Relaxed structures: NbMo15

One point defect at a time was put into NbMo15: Nb-on-Mo antisite (site 1 of 4); Nb-on-Mo antisite (site 4 of 4). The perfect cell has 32 atoms. Its lattice was held, and the atoms relaxed.

A neutral Nb-on-Mo antisite (site 1 of 4) in NbMo15 (Pm-3m), 32-atom cell, relaxed in r2SCAN:
{"group": "Fm-3m", "cell": {"a": 12.632}, "sites": [["Mo", "4b", 0, 0, 0.5], ["Mo", "24d", 0, 0.25, 0.25], ["Mo", "24e", 0, 0, 0.2506], ["Mo", "32f", 0.1241, 0.1241, 0.3759], ["Mo", "32f", 0.1253, 0.1253, 0.1253], ["Nb", "4a", 0, 0, 0], ["Nb", "8c", 0.25, 0.25, 0.25]]}

A neutral Nb-on-Mo antisite (site 1 of 4) in NbMo15 (Pm-3m), 32-atom cell, relaxed in PBEsol:
{"group": "Fm-3m", "cell": {"a": 12.544}, "sites": [["Mo", "4b", 0, 0, 0.5], ["Mo", "24d", 0, 0.25, 0.25], ["Mo", "24e", 0, 0, 0.2506], ["Mo", "32f", 0.1242, 0.1242, 0.3758], ["Mo", "32f", 0.1253, 0.1253, 0.1253], ["Nb", "4a", 0, 0, 0], ["Nb", "8c", 0.25, 0.25, 0.25]]}

A neutral Nb-on-Mo antisite (site 4 of 4) in NbMo15 (Pm-3m), 32-atom cell, relaxed in r2SCAN:
{"group": "R3m", "cell": {"a": 8.932, "c": 21.88}, "sites": [["Mo", "3a", 0, 0, 0.1257], ["Mo", "3a", 0, 0, 0.2503], ["Mo", "3a", 0, 0, 0.3744], ["Mo", "3a", 0, 0, 0.6256], ["Mo", "3a", 0, 0, 0.749], ["Mo", "9b", 0.0007, 0.5004, 0.0001], ["Mo", "9b", 0.0016, 0.5008, 0.3752], ["Mo", "9b", 0.0016, 0.5008, 0.8752], ["Mo", "9b", 0.0024, 0.5012, 0.2503], ["Mo", "9b", 0.167, 0.3341, 0.4579], ["Mo", "9b", 0.1672, 0.3343, 0.0832], ["Mo", "9b", 0.1678, 0.3356, 0.9583], ["Mo", "9b", 0.1679, 0.3358, 0.833], ["Nb", "3a", 0, 0, 0.0011], ["Nb", "3a", 0, 0, 0.4997], ["Nb", "3a", 0, 0, 0.8742]]}

A neutral Nb-on-Mo antisite (site 4 of 4) in NbMo15 (Pm-3m), 32-atom cell, relaxed in PBEsol:
{"group": "R3m", "cell": {"a": 8.87, "c": 21.726}, "sites": [["Mo", "3a", 0, 0, 0.1256], ["Mo", "3a", 0, 0, 0.2503], ["Mo", "3a", 0, 0, 0.3745], ["Mo", "3a", 0, 0, 0.6255], ["Mo", "3a", 0, 0, 0.7491], ["Mo", "9b", 0.0007, 0.5003, 0.0001], ["Mo", "9b", 0.0014, 0.5007, 0.3752], ["Mo", "9b", 0.0014, 0.5007, 0.8752], ["Mo", "9b", 0.0022, 0.5011, 0.2503], ["Mo", "9b", 0.1669, 0.3339, 0.4579], ["Mo", "9b", 0.1671, 0.3342, 0.0832], ["Mo", "9b", 0.1677, 0.3354, 0.9584], ["Mo", "9b", 0.1677, 0.3355, 0.8331], ["Nb", "3a", 0, 0, 0.001], ["Nb", "3a", 0, 0, 0.4998], ["Nb", "3a", 0, 0, 0.8743]]}
